Relaxed structures: I41/amd YPO4(100) on P-3m1 La2O2Se(0001)

2 cells of YPO4(100) on 6 of La2O2Se(0001), with [010] along [1-100]; the film is strained by +2.9% and +1.5% in the plane and −0.7% along its normal. The learned potential PET-MAD placed the film on the substrate, for up to three pairs of terminations. DFT then relaxed up to 6 Å on each side of the interface, with the rest of the substrate held and the rest of the film rigid, and the same atoms of each slab alone.

The interface (36 La, 132 O, 24 P, 18 Se and 24 Y atoms), relaxed in r2SCAN+rVV10:
234
Lattice="0 7.0564 0 -12.222 0 0 0 0 53.76" pbc="T T F"
O -8.15 2.351 6.685
O -4.076 2.351 6.685
O -0.002 2.351 6.685
O -10.187 5.879 6.685
O -6.113 5.879 6.685
O -2.039 5.879 6.685
La -10.188 1.176 7.229
La -6.114 1.176 7.229
La -2.04 1.176 7.229
La -8.151 4.704 7.229
La -4.077 4.704 7.229
La -0.003 4.704 7.229
Se -8.149 0.003 9.31
Se -4.075 0.003 9.31
Se -0.001 0.003 9.31
Se -10.186 3.531 9.31
Se -6.112 3.531 9.31
Se -2.038 3.531 9.31
La -8.148 2.352 11.383
La -4.074 2.352 11.383
La 0 2.352 11.383
La -10.185 5.88 11.383
La -6.111 5.88 11.383
La -2.037 5.88 11.383
O -10.185 1.176 12.013
O -6.111 1.176 12.013
O -2.037 1.176 12.013
O -8.148 4.704 12.013
O -4.074 4.704 12.013
O 0 4.704 12.013
O -8.148 2.352 13.783
O -4.074 2.352 13.783
O 0 2.352 13.783
O -10.185 5.88 13.783
O -6.111 5.88 13.783
O -2.037 5.88 13.783
La -10.185 1.176 14.414
La -6.111 1.176 14.414
La -2.037 1.176 14.414
La -8.148 4.704 14.414
La -4.074 4.704 14.414
La 0 4.704 14.414
Se -8.148 0 16.475
Se -4.074 0 16.475
Se 0 0 16.475
Se -10.185 3.528 16.475
Se -6.111 3.528 16.475
Se -2.037 3.528 16.475
La -8.148 2.352 18.536
La -4.074 2.352 18.536
La 0 2.352 18.536
La -10.185 5.88 18.536
La -6.111 5.88 18.536
La -2.037 5.88 18.536
O -10.185 1.176 19.166
O -6.111 1.176 19.166
O -2.037 1.176 19.166
O -8.148 4.704 19.166
O -4.074 4.704 19.166
O 0 4.704 19.166
O -8.148 2.352 20.936
O -4.074 2.352 20.936
O 0 2.352 20.936
O -10.185 5.88 20.936
O -6.111 5.88 20.936
O -2.037 5.88 20.936
La -10.185 1.171 21.576
La -6.104 1.188 21.568
La -2.042 1.173 21.556
La -8.144 4.701 21.556
La -4.082 4.716 21.568
La -0.001 4.699 21.576
Se -4.055 0.121 23.529
Se -6.131 3.649 23.529
Se -1.981 3.438 23.577
Se -8.205 6.966 23.577
Se -10.305 3.479 23.83
Se -12.104 7.008 23.829
La -7.99 2.303 25.488
La -2.195 5.833 25.487
O -6.046 1.385 25.7
O -4.139 4.913 25.699
La -4.12 2.553 25.752
La -6.065 6.08 25.754
La -0.342 2.24 25.93
La -9.843 5.767 25.93
O -2.267 0.932 26.597
O -7.922 4.461 26.597
O -8.594 0.38 26.743
O -1.594 3.908 26.742
O -11.202 0.507 27.503
O -11.208 4.032 27.5
O -4.872 0.463 27.725
O -5.32 3.998 27.723
P -12.029 0.533 28.805
Y -2.844 0.6 28.791
O -6.833 1.784 28.822
O -0.7 1.801 28.792
O -9.397 2.871 28.84
P -10.384 4.061 28.805
Y -7.347 4.129 28.792
O -9.492 5.329 28.791
O -3.357 5.311 28.826
O -0.793 6.399 28.838
Y -8.916 0.581 28.856
P -5.867 0.575 28.89
O -3.37 2.879 28.862
P -4.324 4.104 28.889
Y -1.276 4.108 28.856
O -6.823 6.407 28.869
O -11.018 0.537 29.969
O -11.396 4.064 29.967
O -4.921 0.626 30.107
O -5.27 4.15 30.106
O -8.351 0.588 31.078
O -2.239 0.611 31.056
O -7.952 4.139 31.056
O -1.841 4.114 31.077
Y -10.437 0.591 32.26
P -7.369 0.598 32.274
Y -4.323 0.604 32.275
P -1.269 0.597 32.256
O -6.424 1.819 32.282
O -0.296 1.805 32.258
O -9.884 2.91 32.254
O -3.778 2.913 32.285
Y -11.976 4.119 32.26
P -8.923 4.127 32.255
Y -5.869 4.132 32.276
P -2.823 4.127 32.273
O -9.897 5.334 32.255
O -3.769 5.346 32.279
O -6.412 6.442 32.282
O -0.306 6.437 32.253
O -8.36 0.594 33.462
O -2.248 0.594 33.462
O -7.944 4.13 33.461
O -1.833 4.13 33.461
O -10.998 0.598 34.481
O -4.887 0.598 34.481
O -11.415 4.127 34.482
O -5.304 4.127 34.482
P -11.983 0.598 35.675
Y -8.917 0.598 35.676
P -5.872 0.598 35.675
Y -2.806 0.598 35.676
O -6.83 1.811 35.673
O -0.719 1.811 35.673
O -9.473 2.912 35.673
O -3.362 2.912 35.673
P -10.43 4.126 35.676
Y -7.385 4.126 35.675
P -4.319 4.126 35.676
Y -1.274 4.126 35.675
O -9.475 5.34 35.677
O -3.364 5.34 35.677
O -6.829 6.441 35.677
O -0.718 6.441 35.677
O -10.999 0.602 36.869
O -4.888 0.602 36.869
O -11.415 4.122 36.87
O -5.304 4.122 36.87
O -8.36 0.599 37.89
O -2.248 0.599 37.89
O -7.943 4.126 37.889
O -1.832 4.126 37.889
Y -10.441 0.598 39.083
P -7.375 0.598 39.084
Y -4.33 0.598 39.083
P -1.264 0.598 39.084
O -6.419 1.812 39.085
O -0.308 1.812 39.085
O -9.884 2.913 39.086
O -3.773 2.913 39.086
Y -11.973 4.126 39.084
P -8.928 4.126 39.083
Y -5.862 4.126 39.084
P -2.817 4.126 39.083
O -9.886 5.339 39.081
O -3.775 5.339 39.081
O -6.418 6.441 39.081
O -0.306 6.441 39.081
O -8.36 0.594 40.278
O -2.248 0.594 40.278
O -7.944 4.13 40.277
O -1.833 4.13 40.277
O -10.998 0.598 41.297
O -4.887 0.598 41.297
O -11.415 4.127 41.298
O -5.304 4.127 41.298
P -11.971 0.598 42.499
Y -8.896 0.599 42.499
P -5.86 0.598 42.499
Y -2.785 0.599 42.499
O -6.814 1.813 42.493
O -0.703 1.813 42.493
O -9.489 2.91 42.495
O -3.378 2.91 42.495
P -10.443 4.126 42.5
Y -7.407 4.127 42.498
P -4.332 4.126 42.5
Y -1.296 4.127 42.498
O -9.491 5.343 42.498
O -3.38 5.343 42.498
O -6.812 6.438 42.496
O -0.702 6.438 42.496
O -10.976 0.601 43.691
O -4.865 0.601 43.691
O -11.439 4.124 43.692
O -5.328 4.124 43.692
O -8.266 0.598 44.691
O -2.155 0.598 44.691
O -8.037 4.126 44.692
O -1.925 4.126 44.692
Y -10.327 0.598 45.857
Y -4.216 0.598 45.857
Y -12.089 4.126 45.859
Y -5.979 4.126 45.859
P -7.346 0.598 45.973
P -1.235 0.598 45.973
O -6.345 1.798 45.984
O -0.234 1.798 45.984
O -9.959 2.926 45.983
O -3.848 2.926 45.983
P -8.958 4.125 45.972
P -2.847 4.125 45.972
O -9.959 5.324 45.982
O -3.848 5.324 45.982
O -6.345 6.455 45.982
O -0.234 6.455 45.982
O -8.375 0.595 47.084
O -2.264 0.595 47.084
O -7.931 4.128 47.084
O -1.82 4.128 47.084

The strained slab of I41/amd YPO4(100) alone (96 O, 24 P and 24 Y atoms), relaxed in r2SCAN+rVV10:
144
Lattice="0 7.0564 0 -12.222 0 0 0 0 33.6" pbc="T T F"
O -10.982 0.6 7.099
O -4.871 0.6 7.099
O -11.433 4.128 7.099
O -5.322 4.128 7.099
P -12.012 0.6 8.211
P -5.901 0.6 8.211
O -6.904 1.799 8.195
O -0.793 1.799 8.195
O -9.4 2.929 8.195
O -3.289 2.929 8.195
P -10.403 4.128 8.21
P -4.292 4.128 8.211
O -9.4 5.327 8.195
O -3.289 5.327 8.195
O -6.904 6.457 8.195
O -0.792 6.457 8.195
Y -9.031 0.6 8.317
Y -2.92 0.6 8.317
Y -7.273 4.128 8.317
Y -1.162 4.128 8.317
O -11.095 0.601 9.492
O -4.984 0.6 9.492
O -11.319 4.127 9.492
O -5.208 4.127 9.492
O -8.383 0.6 10.487
O -2.272 0.6 10.487
O -7.921 4.128 10.487
O -1.81 4.128 10.487
Y -10.461 0.6 11.685
P -7.388 0.599 11.681
Y -4.35 0.6 11.685
P -1.277 0.599 11.681
O -6.434 1.816 11.683
O -0.323 1.816 11.683
O -9.869 2.911 11.683
O -3.758 2.912 11.683
Y -11.953 4.128 11.685
P -8.915 4.129 11.681
Y -5.842 4.128 11.685
P -2.804 4.129 11.681
O -9.871 5.345 11.681
O -3.76 5.345 11.681
O -6.433 6.439 11.681
O -0.322 6.439 11.681
O -8.36 0.596 12.882
O -2.248 0.596 12.882
O -7.944 4.132 12.882
O -1.833 4.132 12.882
O -10.998 0.599 13.901
O -4.887 0.599 13.901
O -11.415 4.128 13.902
O -5.304 4.128 13.902
P -11.983 0.6 15.095
Y -8.917 0.6 15.097
P -5.872 0.6 15.095
Y -2.806 0.6 15.097
O -6.83 1.812 15.094
O -0.719 1.812 15.094
O -9.473 2.914 15.094
O -3.362 2.914 15.094
P -10.43 4.128 15.096
Y -7.385 4.128 15.095
P -4.319 4.128 15.096
Y -1.274 4.128 15.095
O -9.475 5.342 15.098
O -3.364 5.342 15.098
O -6.829 6.443 15.098
O -0.718 6.443 15.098
O -10.999 0.604 16.29
O -4.888 0.604 16.29
O -11.415 4.124 16.29
O -5.304 4.124 16.29
O -8.36 0.6 17.31
O -2.248 0.6 17.31
O -7.943 4.128 17.309
O -1.832 4.128 17.309
Y -10.441 0.6 18.504
P -7.375 0.6 18.505
Y -4.33 0.6 18.504
P -1.264 0.6 18.505
O -6.419 1.814 18.506
O -0.308 1.814 18.506
O -9.884 2.915 18.506
O -3.773 2.915 18.506
Y -11.973 4.128 18.505
P -8.928 4.128 18.503
Y -5.862 4.128 18.505
P -2.817 4.128 18.503
O -9.886 5.341 18.502
O -3.775 5.341 18.502
O -6.418 6.442 18.502
O -0.306 6.442 18.502
O -8.36 0.596 19.698
O -2.248 0.596 19.698
O -7.944 4.132 19.698
O -1.833 4.132 19.698
O -10.998 0.599 20.717
O -4.887 0.599 20.717
O -11.415 4.128 20.718
O -5.304 4.128 20.718
P -11.971 0.6 21.919
Y -8.896 0.601 21.919
P -5.86 0.6 21.919
Y -2.785 0.601 21.919
O -6.814 1.815 21.913
O -0.703 1.815 21.913
O -9.489 2.912 21.916
O -3.378 2.912 21.916
P -10.443 4.128 21.921
Y -7.407 4.129 21.919
P -4.332 4.128 21.921
Y -1.296 4.129 21.919
O -9.491 5.345 21.919
O -3.38 5.345 21.919
O -6.812 6.44 21.916
O -0.702 6.44 21.916
O -10.976 0.603 23.112
O -4.865 0.603 23.112
O -11.439 4.126 23.112
O -5.328 4.126 23.112
O -8.266 0.599 24.111
O -2.155 0.599 24.111
O -8.037 4.127 24.112
O -1.925 4.127 24.112
Y -10.327 0.6 25.277
Y -4.216 0.6 25.277
Y -12.089 4.128 25.28
Y -5.979 4.128 25.28
P -7.346 0.6 25.393
P -1.235 0.6 25.393
O -6.345 1.8 25.405
O -0.234 1.8 25.405
O -9.959 2.927 25.403
O -3.848 2.927 25.403
P -8.958 4.127 25.392
P -2.847 4.127 25.392
O -9.959 5.326 25.402
O -3.848 5.326 25.402
O -6.345 6.457 25.403
O -0.234 6.457 25.403
O -8.375 0.597 26.505
O -2.264 0.597 26.505
O -7.931 4.129 26.504
O -1.82 4.129 26.504
